Relaxed surfaces of Ba5As3O (I4/mcm)

Miller indices refer to the conventional cell with roughly a = 8.8 Å, c = 15.7 Å. A slab's termination, or an adsorbate's site, needn't be the most stable one. Unless it was free, the lattice is the bulk crystal's, which may come from another functional.

A (116) slab (36 As, 60 Ba and 12 O atoms), relaxed in r2SCAN+rVV10 with the first 62 atoms held:
108
Lattice="12.295 0 0 0 19.9733 0 0 0 32.3221" pbc="T T F"
Ba 1.128 13.312 12.373
Ba 5.019 13.312 12.373
As 0 9.881 12.621
As 6.148 9.881 12.621
As 1.448 19.867 12.621
As 4.7 19.867 12.621
Ba 1.128 6.449 12.868
Ba 5.019 6.449 12.868
Ba 9.221 15.109 13.12
As 9.221 1.395 13.245
Ba 9.221 8.245 13.615
Ba 0 2.732 13.801
Ba 6.148 2.732 13.801
O 3.074 12.719 13.801
O 9.221 12.719 13.801
Ba 3.074 17.192 13.987
As 3.074 4.069 14.357
Ba 3.074 10.329 14.481
Ba 7.276 18.989 14.734
Ba 11.167 18.989 14.734
As 7.595 5.57 14.981
As 10.847 5.57 14.981
As 0 15.557 14.981
As 6.148 15.557 14.981
Ba 7.276 12.125 15.228
Ba 11.167 12.125 15.228
Ba 3.074 0.812 15.481
As 3.074 7.071 15.605
Ba 3.074 13.922 15.975
Ba 0 8.408 16.161
Ba 6.148 8.408 16.161
O 3.074 18.395 16.161
O 9.221 18.395 16.161
Ba 9.221 2.895 16.347
As 9.221 9.745 16.717
Ba 9.221 16.005 16.841
Ba 1.128 4.692 17.094
Ba 5.019 4.692 17.094
As 0 1.26 17.341
As 6.148 1.26 17.341
As 1.448 11.247 17.341
As 4.7 11.247 17.341
Ba 1.128 17.801 17.588
Ba 5.019 17.801 17.588
Ba 9.221 6.488 17.841
As 9.221 12.748 17.965
Ba 9.221 19.598 18.335
O 3.074 4.098 18.521
O 9.221 4.098 18.521
Ba 0 14.085 18.521
Ba 6.148 14.085 18.521
Ba 3.074 8.571 18.707
As 3.074 15.422 19.077
Ba 3.074 1.708 19.202
Ba 7.276 10.368 19.454
Ba 11.167 10.368 19.454
As 0 6.936 19.701
As 6.148 6.936 19.701
As 7.595 16.923 19.701
As 10.847 16.923 19.701
Ba 7.276 3.504 19.949
Ba 11.167 3.504 19.949
As 1.325 9.032 8.262
Ba 0.506 12.25 8.444
Ba 9.411 3.991 8.594
Ba 2.644 6.195 9.145
O 9.298 1.886 9.277
As 3.149 13.282 9.85
Ba 11.413 7.806 10.143
Ba 7.03 7.709 10.185
As 10.73 14.015 10.411
Ba 7.342 1.041 10.502
As 12.274 4.297 10.538
As 6.287 4.36 10.519
Ba 11.149 0.882 10.571
Ba 2.964 9.768 10.807
As 3.106 15.527 10.988
Ba 12.285 16.774 11.062
O 9.105 7.29 11.153
Ba 3.064 2.52 11.317
O 3.069 7.183 11.292
Ba 5.91 17.197 11.317
Ba 9.421 11.492 11.664
As 9.146 18.368 11.819
Ba 9.222 4.73 12.197
Ba 3.074 12.086 20.126
As 2.998 18.422 20.503
Ba 3.273 5.325 20.658
O 9.216 9.634 21.031
Ba 9.211 14.295 21.005
Ba 12.058 19.593 21.005
O 2.958 9.526 21.169
Ba 6.138 0.042 21.26
As 9.254 1.29 21.334
Ba 9.112 7.049 21.515
As 0.138 12.456 21.804
As 6.127 12.52 21.785
Ba 1.195 15.775 21.821
Ba 5.002 15.935 21.751
As 4.583 2.801 21.911
Ba 0.882 9.107 22.137
Ba 5.266 9.01 22.18
As 9.296 3.535 22.472
O 3.152 14.93 23.046
Ba 8.792 10.621 23.177
Ba 3.266 12.825 23.729
Ba 6.653 4.568 23.877
As 7.473 7.785 24.06

A (105) slab (48 As, 80 Ba and 16 O atoms), relaxed in r2SCAN+rVV10 with the first 58 atoms held:
144
Lattice="17.3878 0 0 -4.3469 23.0479 0 0 0 28.8171" pbc="T T F"
As 0 14.577 12.239
O 4.347 14.577 12.239
As 8.694 14.577 12.239
O 13.041 14.577 12.239
As 7.544 2.088 12.58
As 16.238 2.088 12.58
Ba -1.376 8.666 12.685
Ba 7.318 8.666 12.685
Ba 1.376 17.894 12.708
Ba 10.07 17.894 12.708
Ba 4.347 1.004 12.962
Ba 13.041 1.004 12.962
Ba 2.971 7.162 13.216
Ba 11.665 7.162 13.216
Ba -2.971 16.389 13.239
Ba 5.723 16.389 13.239
As -3.197 22.968 13.345
As 5.497 22.968 13.345
O 0 10.478 13.685
As 4.347 10.478 13.685
O 8.694 10.478 13.685
As 13.041 10.478 13.685
As 1.15 21.037 14.026
As 9.844 21.037 14.026
Ba 5.723 4.567 14.132
Ba 14.417 4.567 14.132
Ba 2.971 13.794 14.155
Ba 11.665 13.794 14.155
Ba 4.347 19.952 14.409
Ba 13.041 19.952 14.409
Ba 1.376 3.063 14.662
Ba 10.07 3.063 14.662
Ba -1.376 12.29 14.685
Ba 7.318 12.29 14.685
As -1.15 18.868 14.791
As 7.544 18.868 14.791
As 0 6.379 15.132
O 4.347 6.379 15.132
As 8.694 6.379 15.132
O 13.041 6.379 15.132
As 3.197 16.937 15.472
As 11.891 16.937 15.472
Ba 7.318 0.468 15.578
Ba 16.012 0.468 15.578
Ba 1.376 9.695 15.601
Ba 10.07 9.695 15.601
Ba 0 15.853 15.855
Ba 8.694 15.853 15.855
Ba 5.723 8.191 16.132
Ba 14.417 8.191 16.132
Ba -1.376 22.011 16.109
Ba 7.318 22.011 16.109
As 5.497 14.769 16.237
As 14.191 14.769 16.237
O 0 2.28 16.578
As 4.347 2.28 16.578
O 8.694 2.28 16.578
As 13.041 2.28 16.578
Ba -0.051 12.516 8.304
Ba 8.642 12.516 8.304
As 5.503 13.723 8.526
As 14.197 13.723 8.526
O 3.24 3.224 8.717
O 11.934 3.224 8.717
Ba 2.922 5.537 9.07
Ba 11.616 5.537 9.07
As 3.476 12.285 9.114
As 12.17 12.285 9.114
Ba 1.455 19.597 9.063
Ba 10.149 19.597 9.063
Ba 5.467 2.801 9.642
Ba 14.161 2.801 9.642
Ba 4.699 9.339 9.676
Ba 13.393 9.339 9.676
As -0.671 9.791 9.73
As 8.023 9.791 9.73
Ba -1.557 16.632 9.807
Ba 7.136 16.632 9.807
Ba 1.924 1.617 9.934
Ba 10.617 1.617 9.934
As 0.244 22.66 9.92
As 8.938 22.66 9.92
Ba 3.08 15.28 10.251
Ba 11.774 15.28 10.251
As 1.151 8.19 10.491
As 9.845 8.19 10.491
O -0.041 18.488 10.52
O 8.653 18.488 10.52
As 5.451 6.136 11.004
As 14.145 6.136 11.004
As 4.225 18.683 11.032
As 12.919 18.683 11.032
Ba 5.839 12.72 11.468
Ba 14.533 12.72 11.468
Ba 3.006 22.022 11.502
Ba 11.7 22.022 11.502
Ba -1.451 20.42 11.707
Ba 7.243 20.42 11.707
Ba -0.146 5.224 11.767
Ba 8.548 5.224 11.767
Ba 1.527 11.234 11.77
Ba 10.221 11.234 11.77
As 3.073 4.027 12.003
As 11.767 4.027 12.003
As 1.298 12.826 16.833
As 9.992 12.826 16.833
Ba 4.517 11.606 17.01
Ba 13.211 11.606 17.01
Ba 2.987 5.618 17.104
Ba 11.68 5.618 17.104
Ba 1.428 19.414 17.052
Ba 10.121 19.414 17.052
Ba -2.987 17.868 17.303
Ba 5.707 17.868 17.303
Ba 7.088 4.104 17.472
Ba 15.782 4.104 17.472
As -1.046 10.757 17.861
As 7.648 10.757 17.861
As 4.468 21.377 17.867
As 13.162 21.377 17.867
O 0.009 21.344 18.245
O 8.703 21.344 18.245
As 3.254 8.636 18.331
As 11.948 8.636 18.331
Ba 1.465 1.492 18.383
Ba 10.159 1.492 18.383
Ba -0.428 7.818 18.934
Ba 8.266 7.818 18.934
Ba 2.47 15.251 18.854
Ba 11.164 15.251 18.854
As -0.237 17.237 18.894
As 8.457 17.237 18.894
As 5.15 7.036 19.021
As 13.844 7.036 19.021
Ba 1.464 23.018 19.024
Ba 10.157 23.018 19.024
Ba -1.072 14.054 19.198
Ba 7.622 14.054 19.198
Ba 1.539 11.358 19.774
Ba 10.232 11.358 19.774
Ba -1.492 20.261 19.794
Ba 7.202 20.261 19.794
O 1.168 13.652 20.114
O 9.862 13.652 20.114

A (105) slab (48 As, 80 Ba and 16 O atoms), relaxed in r2SCAN+rVV10 with the first 58 atoms held:
144
Lattice="17.3878 0 0 -4.3469 23.0479 0 0 0 28.8171" pbc="T T F"
As 0 14.577 12.239
O 4.347 14.577 12.239
As 8.694 14.577 12.239
O 13.041 14.577 12.239
As 7.544 2.088 12.58
As 16.238 2.088 12.58
Ba -1.376 8.666 12.685
Ba 7.318 8.666 12.685
Ba 1.376 17.894 12.708
Ba 10.07 17.894 12.708
Ba 4.347 1.004 12.962
Ba 13.041 1.004 12.962
Ba 2.971 7.162 13.216
Ba 11.665 7.162 13.216
Ba -2.971 16.389 13.239
Ba 5.723 16.389 13.239
As -3.197 22.968 13.345
As 5.497 22.968 13.345
O 0 10.478 13.685
As 4.347 10.478 13.685
O 8.694 10.478 13.685
As 13.041 10.478 13.685
As 1.15 21.037 14.026
As 9.844 21.037 14.026
Ba 5.723 4.567 14.132
Ba 14.417 4.567 14.132
Ba 2.971 13.794 14.155
Ba 11.665 13.794 14.155
Ba 4.347 19.952 14.409
Ba 13.041 19.952 14.409
Ba 1.376 3.063 14.662
Ba 10.07 3.063 14.662
Ba -1.376 12.29 14.685
Ba 7.318 12.29 14.685
As -1.15 18.868 14.791
As 7.544 18.868 14.791
As 0 6.379 15.132
O 4.347 6.379 15.132
As 8.694 6.379 15.132
O 13.041 6.379 15.132
As 3.197 16.937 15.472
As 11.891 16.937 15.472
Ba 7.318 0.468 15.578
Ba 16.012 0.468 15.578
Ba 1.376 9.695 15.601
Ba 10.07 9.695 15.601
Ba 0 15.853 15.855
Ba 8.694 15.853 15.855
Ba 5.723 8.191 16.132
Ba 14.417 8.191 16.132
Ba -1.376 22.011 16.109
Ba 7.318 22.011 16.109
As 5.497 14.769 16.237
As 14.191 14.769 16.237
O 0 2.28 16.578
As 4.347 2.28 16.578
O 8.694 2.28 16.578
As 13.041 2.28 16.578
Ba -0.044 12.5 8.379
Ba 8.65 12.5 8.379
As 5.521 13.877 8.548
As 14.215 13.877 8.548
O 3.24 3.226 8.71
O 11.934 3.226 8.71
As 3.517 12.346 9.042
As 12.211 12.346 9.042
Ba 2.909 5.536 9.07
Ba 11.602 5.536 9.07
Ba 1.476 19.703 9.094
Ba 10.17 19.703 9.094
Ba 5.467 2.827 9.656
Ba 14.161 2.827 9.656
As -0.677 9.797 9.737
As 8.017 9.797 9.737
Ba 4.654 9.341 9.751
Ba 13.348 9.341 9.751
Ba -1.691 16.699 9.848
Ba 7.003 16.699 9.848
Ba 1.921 1.629 9.937
Ba 10.615 1.629 9.937
As 0.252 22.661 9.912
As 8.946 22.661 9.912
Ba 3.056 15.283 10.311
Ba 11.75 15.283 10.311
O -0.036 18.484 10.424
O 8.658 18.484 10.424
As 1.166 8.222 10.485
As 9.859 8.222 10.485
As 5.456 6.149 10.978
As 14.15 6.149 10.978
As 4.242 18.673 10.999
As 12.936 18.673 10.999
Ba 5.836 12.733 11.458
Ba 14.53 12.733 11.458
Ba 3.017 22.048 11.523
Ba 11.711 22.048 11.523
Ba -1.441 20.441 11.725
Ba 7.253 20.441 11.725
Ba -0.141 5.232 11.798
Ba 8.553 5.232 11.798
Ba 1.526 11.245 11.811
Ba 10.22 11.245 11.811
As 3.067 4.019 11.995
As 11.761 4.019 11.995
As 1.383 12.938 16.772
As 10.077 12.938 16.772
Ba 2.9 5.617 17.036
Ba 11.594 5.617 17.036
Ba 4.472 11.602 17.011
Ba 13.166 11.602 17.011
Ba 1.422 19.391 17.049
Ba 10.116 19.391 17.049
Ba -3.006 17.836 17.307
Ba 5.688 17.836 17.307
Ba 6.994 4.139 17.551
Ba 15.688 4.139 17.551
As -1.266 10.633 17.908
As 7.428 10.633 17.908
As 4.459 21.377 17.86
As 13.153 21.377 17.86
As 3.259 8.547 18.346
As 11.953 8.547 18.346
O 0.012 21.35 18.272
O 8.706 21.35 18.272
Ba 1.42 1.494 18.373
Ba 10.114 1.494 18.373
Ba 2.442 15.214 18.877
Ba 11.136 15.214 18.877
As -0.261 17.249 18.894
As 8.433 17.249 18.894
As 5.082 6.82 18.968
As 13.776 6.82 18.968
Ba 1.516 23.01 18.993
Ba 10.21 23.01 18.993
Ba -1.089 13.951 19.099
Ba 7.605 13.951 19.099
Ba -0.639 7.927 19.178
Ba 8.055 7.927 19.178
Ba 1.465 11.322 19.583
Ba 10.159 11.322 19.583
Ba -1.475 20.201 19.777
Ba 7.219 20.201 19.777
O 1.124 13.608 20.083
O 9.818 13.608 20.083

A (114) slab (24 As, 40 Ba and 8 O atoms, net moment 1.4 μB), relaxed in r2SCAN+rVV10 with the first 30 atoms held:
72
Lattice="12.295 0 0 6.1475 14.4905 0 0 0 28.8135" pbc="T T F"
As 9.221 9.204 12.014
Ba 3.074 4.962 12.065
Ba 13.423 14.251 12.465
Ba 17.314 14.251 12.465
As 6.148 3.187 12.78
As 12.295 3.187 12.78
Ba 6.148 10.432 12.78
Ba 12.295 10.432 12.78
Ba 7.276 6.613 13.095
Ba 11.167 6.613 13.095
Ba 3.074 1.412 13.495
As 15.369 11.661 13.546
Ba 15.369 8.264 14.125
O 3.074 5.795 14.407
O 9.221 5.795 14.407
As 7.595 13.04 14.407
As 10.847 13.04 14.407
Ba 9.221 3.326 14.689
Ba 9.221 10.178 15.319
As 15.369 14.42 15.267
Ba 5.019 4.977 15.718
Ba 13.423 4.977 15.718
Ba 6.148 1.158 16.033
Ba 12.295 1.158 16.033
As 6.148 8.403 16.033
As 12.295 8.403 16.033
Ba 5.019 11.829 16.348
Ba 13.423 11.829 16.348
Ba 9.221 6.628 16.748
As 3.074 2.386 16.8
As 9.223 3.408 8.372
Ba 3.074 7.098 8.609
Ba 9.221 0.021 8.841
As 3.069 4.04 8.857
Ba 7.247 9.813 8.977
Ba 11.195 9.811 8.978
O 9.221 10.99 8.97
Ba 11.75 5.249 9.309
Ba 6.699 5.253 9.305
Ba 1.103 1.575 9.824
Ba 5.043 1.58 9.824
As 5.782 12.587 9.893
As 12.661 12.587 9.893
As 9.222 7.228 10.421
Ba 15.369 10.781 10.391
As 5.013 7.855 10.943
As 13.43 7.855 10.943
Ba 9.222 12.61 10.908
O 3.074 0.793 10.985
O 9.222 0.708 11.157
Ba 9.221 3.11 11.361
Ba 15.369 8.48 17.453
O 15.369 10.882 17.656
O 9.221 10.797 17.828
As 7.282 3.735 17.87
As 11.16 3.735 17.871
Ba 9.22 13.47 17.906
Ba 9.221 0.809 18.423
As 3.073 4.362 18.393
As 5.782 13.494 18.92
As 12.661 13.493 18.92
Ba 7.252 10.01 18.989
Ba 11.192 10.015 18.989
Ba 5.596 6.337 19.508
Ba 12.84 6.341 19.504
O 3.074 0.6 19.843
Ba 1.1 1.779 19.835
Ba 5.048 1.777 19.836
As 9.226 7.55 19.956
Ba 15.369 11.569 19.972
Ba 9.221 4.492 20.205
As 15.367 8.182 20.441

A (114) slab (36 As, 60 Ba and 12 O atoms, net moment 0.1 μB), relaxed in r2SCAN+rVV10 with the first 30 atoms held:
108
Lattice="12.295 0 0 6.1475 14.4905 0 0 0 35.3202" pbc="T T F"
Ba 9.221 10.178 15.319
As 15.369 14.42 15.267
Ba 5.019 4.977 15.718
Ba 13.423 4.977 15.718
Ba 6.148 1.158 16.033
Ba 12.295 1.158 16.033
As 6.148 8.403 16.033
As 12.295 8.403 16.033
Ba 5.019 11.829 16.348
Ba 13.423 11.829 16.348
Ba 9.221 6.628 16.748
As 3.074 2.386 16.8
Ba 9.221 13.48 17.378
As 7.595 3.766 17.66
As 10.847 3.766 17.66
O 9.221 11.011 17.66
O 15.369 11.011 17.66
Ba 15.369 8.542 17.942
As 3.074 5.145 18.521
Ba 9.221 0.904 18.572
Ba 7.276 10.193 18.972
Ba 11.167 10.193 18.972
Ba 6.148 6.374 19.287
Ba 12.295 6.374 19.287
As 6.148 13.619 19.287
As 12.295 13.619 19.287
Ba 1.128 2.555 19.602
Ba 5.019 2.555 19.602
Ba 15.369 11.844 20.001
As 9.221 7.602 20.053
As 9.222 3.39 8.467
Ba 3.073 7.224 8.649
As 3.08 4.127 8.822
Ba 7.251 9.799 8.949
Ba 11.19 9.802 8.949
O 9.22 10.997 8.893
Ba 9.221 0.091 8.95
Ba 6.73 5.319 9.263
Ba 11.704 5.331 9.258
Ba 1.086 1.662 9.724
Ba 5.065 1.657 9.723
As 5.789 12.644 9.945
As 12.653 12.643 9.947
As 9.219 7.167 10.391
Ba 15.369 10.822 10.413
O 3.073 0.812 10.802
Ba 9.219 12.664 10.775
As 5.072 7.96 10.926
As 13.368 7.96 10.923
O 9.22 0.763 11.298
Ba 9.223 3.212 11.491
Ba 3.074 5.161 11.942
As 9.221 9.153 11.96
Ba 13.413 14.334 12.539
Ba 17.321 14.332 12.539
Ba 6.205 10.548 12.638
Ba 12.237 10.549 12.637
As 6.09 3.193 12.852
As 12.355 3.19 12.857
Ba 7.242 6.697 13.09
Ba 11.201 6.699 13.091
Ba 3.074 1.506 13.28
As 15.368 11.674 13.622
Ba 15.369 8.287 13.924
As 7.946 13.074 14.307
As 10.497 13.074 14.308
O 9.222 5.774 14.383
O 3.074 5.869 14.397
Ba 9.221 3.362 14.858
Ba 9.222 4.17 20.462
O 3.074 1.662 20.923
O 9.221 1.757 20.937
As 4.349 8.948 21.013
As 14.093 8.948 21.013
Ba 9.221 13.735 21.396
As 9.222 10.348 21.698
Ba 3.073 6.026 22.041
Ba 7.242 0.833 22.23
Ba 11.201 0.834 22.23
As 6.088 4.341 22.464
As 12.353 4.339 22.468
Ba 6.09 11.474 22.682
Ba 12.353 11.473 22.684
Ba 7.269 7.69 22.781
Ba 11.177 7.688 22.782
Ba 3.074 2.371 23.378
As 15.369 12.869 23.361
Ba 9.22 4.319 23.829
O 9.222 6.768 24.022
As 7.223 14.062 24.394
As 11.222 14.062 24.397
O 3.074 6.72 24.518
Ba 15.371 9.358 24.545
As 9.223 0.365 24.929
Ba 9.221 11.2 24.907
As 6.506 9.378 25.375
As 11.937 9.379 25.373
Ba 5.062 5.87 25.596
Ba 13.378 5.874 25.597
Ba 6.738 2.201 26.062
Ba 11.712 2.212 26.057
Ba 9.221 7.44 26.37
O 15.37 11.025 26.427
Ba 13.4 12.221 26.371
Ba 17.339 12.223 26.371
As 3.068 3.404 26.498
Ba 3.074 0.307 26.671
As 9.22 4.141 26.854

A (211) slab (36 As, 60 Ba and 12 O atoms, net moment 2 μB), relaxed in r2SCAN+rVV10 with the first 38 atoms held:
108
Lattice="15.7406 0 0 2.1315 19.5411 0 0 0 27.1064" pbc="T T F"
Ba 13.34 0.262 11.669
Ba 14.405 10.032 11.669
As 11.439 8.422 12.058
As 12.505 18.193 12.058
As 7.272 6.032 12.167
As 8.338 15.802 12.167
Ba 8.169 9.351 12.394
Ba 9.235 19.121 12.394
O 7.87 1.934 12.611
As 16.274 6.819 12.611
O 8.936 11.705 12.611
As 17.339 16.59 12.611
Ba 4.128 7.148 12.896
Ba 5.193 16.918 12.896
Ba 14.185 3.9 13.086
Ba 15.251 13.67 13.086
Ba 10.399 5.515 13.519
Ba 11.465 15.286 13.519
Ba 10.143 1.697 13.587
Ba 2.401 3.606 13.553
Ba 11.209 11.467 13.587
Ba 3.467 13.377 13.553
Ba 6.357 3.312 14.02
Ba 7.423 13.083 14.02
Ba 0.674 0.064 14.211
Ba 1.74 9.835 14.211
As 4.269 0.393 14.495
O 12.672 5.278 14.495
As 5.335 10.163 14.495
O 13.738 15.049 14.495
Ba 13.439 7.632 14.712
Ba 14.504 17.403 14.712
As 13.27 1.18 14.939
As 14.336 10.951 14.939
As 10.169 8.561 15.048
As 11.235 18.331 15.048
Ba 7.203 6.95 15.438
Ba 8.269 16.721 15.438
Ba 6.014 11.964 7.879
As 3.033 11.46 8.369
Ba 15.446 12.326 8.423
Ba 14.138 2.659 8.518
As 14.219 9.201 8.662
As 15.225 18.935 8.71
As 1.463 1.721 8.901
As 7.905 9.702 9.146
O 16.161 14.499 9.112
Ba 10.291 0.648 9.236
O 15.05 4.778 9.188
Ba 11.42 10.4 9.209
As 9.139 19.298 9.228
Ba 5.708 7.09 9.379
Ba 6.842 16.888 9.371
Ba 1.745 8.788 9.6
Ba 2.755 18.367 9.732
Ba 1.583 4.727 9.809
Ba 2.657 14.361 9.842
Ba 10.796 16.59 9.919
Ba 9.707 6.698 9.992
Ba 13.705 6.423 10.195
Ba 14.759 16.097 10.158
Ba 7.698 3.012 10.455
Ba 8.989 12.876 10.536
O 4.074 8.254 10.59
O 5.189 18.041 10.594
Ba 3.929 0.963 10.701
As 11.304 3.569 10.765
As 12.435 13.223 10.794
As 5.86 13.914 10.872
Ba 4.846 10.63 11.103
As 4.736 4.317 11.226
As 0.612 1.802 11.262
As 1.658 11.577 11.335
As 4.209 5.405 15.771
As 5.256 15.181 15.844
As 16.873 12.665 15.881
Ba 1.022 6.353 16.004
As 15.748 3.068 16.234
As 9.173 3.76 16.313
As 10.304 13.413 16.342
Ba 1.939 16.02 16.405
O 1.794 8.729 16.516
O 2.81 18.482 16.512
Ba 12.619 4.106 16.57
Ba 13.91 13.971 16.651
Ba 6.85 0.886 16.948
Ba 7.903 10.559 16.912
Ba 11.901 10.285 17.115
Ba 10.812 0.392 17.187
Ba 3.211 2.622 17.264
Ba 4.285 12.255 17.298
Ba 5.245 18.157 17.375
Ba 4.123 8.194 17.507
Ba 14.766 0.095 17.736
Ba 15.9 9.893 17.727
Ba 10.188 6.582 17.897
O 6.558 12.205 17.918
Ba 11.317 16.334 17.871
As 14.601 17.226 17.878
O 5.447 2.483 17.994
As 13.703 7.281 17.96
As 4.405 15.262 18.205
As 7.389 7.782 18.445
As 8.514 17.589 18.397
Ba 7.471 14.323 18.589
Ba 6.162 4.657 18.683
As 2.835 5.523 18.737
Ba 15.594 5.018 19.228

A (110) slab (12 As, 20 Ba and 4 O atoms), relaxed in r2SCAN+rVV10 with the first 10 atoms held:
36
Lattice="9.8285 0 0 2.1383 9.5931 0 0 0 28.095" pbc="T T F"
As 4.061 7.195 12.6
Ba 6.12 0.967 12.919
Ba 9.691 3.83 12.919
Ba 0 0 14.048
As 2.992 2.398 14.048
Ba 5.983 4.797 14.048
As 8.975 7.195 14.048
Ba 2.275 5.763 15.176
Ba 5.846 8.626 15.176
As 7.906 2.398 15.495
Ba 5.975 5.48 8.099
As 8.665 6.936 8.386
Ba 6.251 0.596 9.01
Ba 9.695 3.906 9.046
As 4.149 7.102 10.096
Ba 10.9 7.298 10.781
Ba 2.464 0.519 10.91
As 6.879 3.63 10.89
O 1.093 4.71 10.949
O 4.924 0.043 10.958
As 8.903 1.146 11.091
Ba 3.514 4.133 11.135
Ba 7.185 7.087 11.242
Ba 1.201 2.291 16.852
As 5.058 5.943 17.003
Ba 9.496 8.93 16.96
O 1.079 4.84 17.137
O 7.075 9.507 17.147
Ba 8.448 5.316 17.184
As 3.033 8.428 17.205
Ba 4.916 2.503 17.314
As 7.992 2.307 17.999
Ba 5.849 8.703 19.049
Ba 2.407 5.394 19.085
As 2.681 2.141 19.71
Ba 9.818 0.686 19.994
